Relaxed crystal structures

Pb3Si2O7 (R-3c), relaxed in r2SCAN:
{"group": "R-3c", "cell": {"a": 10.263, "c": 38.479}, "sites": [["Pb", "6a", 0, 0, 0.25], ["Pb", "12c", 0, 0, 0.1588], ["Pb", "36f", 0.0344, 0.2775, 0.4621], ["Si", "36f", 0.0037, 0.4026, 0.5485], ["O", "18e", 0.377, 0, 0.25], ["O", "36f", 0.0414, 0.1992, 0.2068], ["O", "36f", 0.0385, 0.468, 0.0591], ["O", "36f", 0.0359, 0.2645, 0.6502]]}

Pb2Mg(BO3)2 (C2/m), relaxed in r2SCAN:
{"group": "C2/m", "cell": {"a": 9.12, "b": 5.193, "c": 6.141, "beta": 116.42}, "sites": [["Pb", "4i", 0.2076, 0, 0.6861], ["Mg", "2a", 0, 0, 0], ["B", "4i", 0.4299, 0, 0.2227], ["O", "4i", 0.2635, 0, 0.1513], ["O", "8j", 0.013, 0.2702, 0.254]]}

Pb2Zn(BO3)2 (C2/m), relaxed in r2SCAN:
{"group": "C2/m", "cell": {"a": 9.257, "b": 5.169, "c": 6.133, "beta": 115.54}, "sites": [["Pb", "4i", 0.2068, 0, 0.6921], ["Zn", "2a", 0, 0, 0], ["B", "4i", 0.4405, 0, 0.2204], ["O", "4i", 0.2774, 0, 0.1458], ["O", "8j", 0.0239, 0.2698, 0.2564]]}

Pb2Mg(BO3)2 (C2/c), relaxed in r2SCAN:
{"group": "C2/c", "cell": {"a": 9.132, "b": 5.225, "c": 12.514, "beta": 118.28}, "sites": [["Pb", "8f", 0.2107, 0.0256, 0.3407], ["Mg", "4a", 0, 0, 0], ["B", "8f", 0.4325, -0.0157, 0.1117], ["O", "8f", 0.2668, 0.9761, 0.0821], ["O", "8f", 0.5127, 0.2081, 0.1142], ["O", "8f", 0.5196, 0.754, 0.1354]]}

Pb3TiO5 (P1), relaxed in r2SCAN:
{"group": "P1", "cell": {"a": 5.529, "b": 5.529, "c": 11.212, "alpha": 97.04, "beta": 96.64, "gamma": 91.99}, "sites": [["Pb", "1a", 0.01, 0.005, 0.126], ["Pb", "1a", 0.5079, 0.5015, 0.126], ["Pb", "1a", 0.4558, -0.0549, 0.9056], ["Pb", "1a", -0.0454, 0.4484, 0.9056], ["Pb", "1a", 0.0956, -0.3623, 0.5693], ["Pb", "1a", 0.5919, 0.1424, 0.5709], ["Ti", "1a", 0.5763, -0.4014, 0.4264], ["Ti", "1a", 0.064, 0.0859, 0.4264], ["O", "1a", 0.2305, 0.2239, 0.0103], ["O", "1a", 0.7324, 0.2261, 1.0185], ["O", "1a", 0.2327, 0.7264, 0.0199], ["O", "1a", 0.7315, 0.7251, 0.0149], ["O", "1a", 0.3118, 0.3483, 0.4214], ["O", "1a", 0.803, 0.2914, 0.4176], ["O", "1a", 0.3669, 0.8554, 0.4171], ["O", "1a", 0.8675, 0.7807, 0.3975], ["O", "1a", 0.1027, 1.0924, 0.5863], ["O", "1a", 0.6496, 0.6408, 0.5862]]}
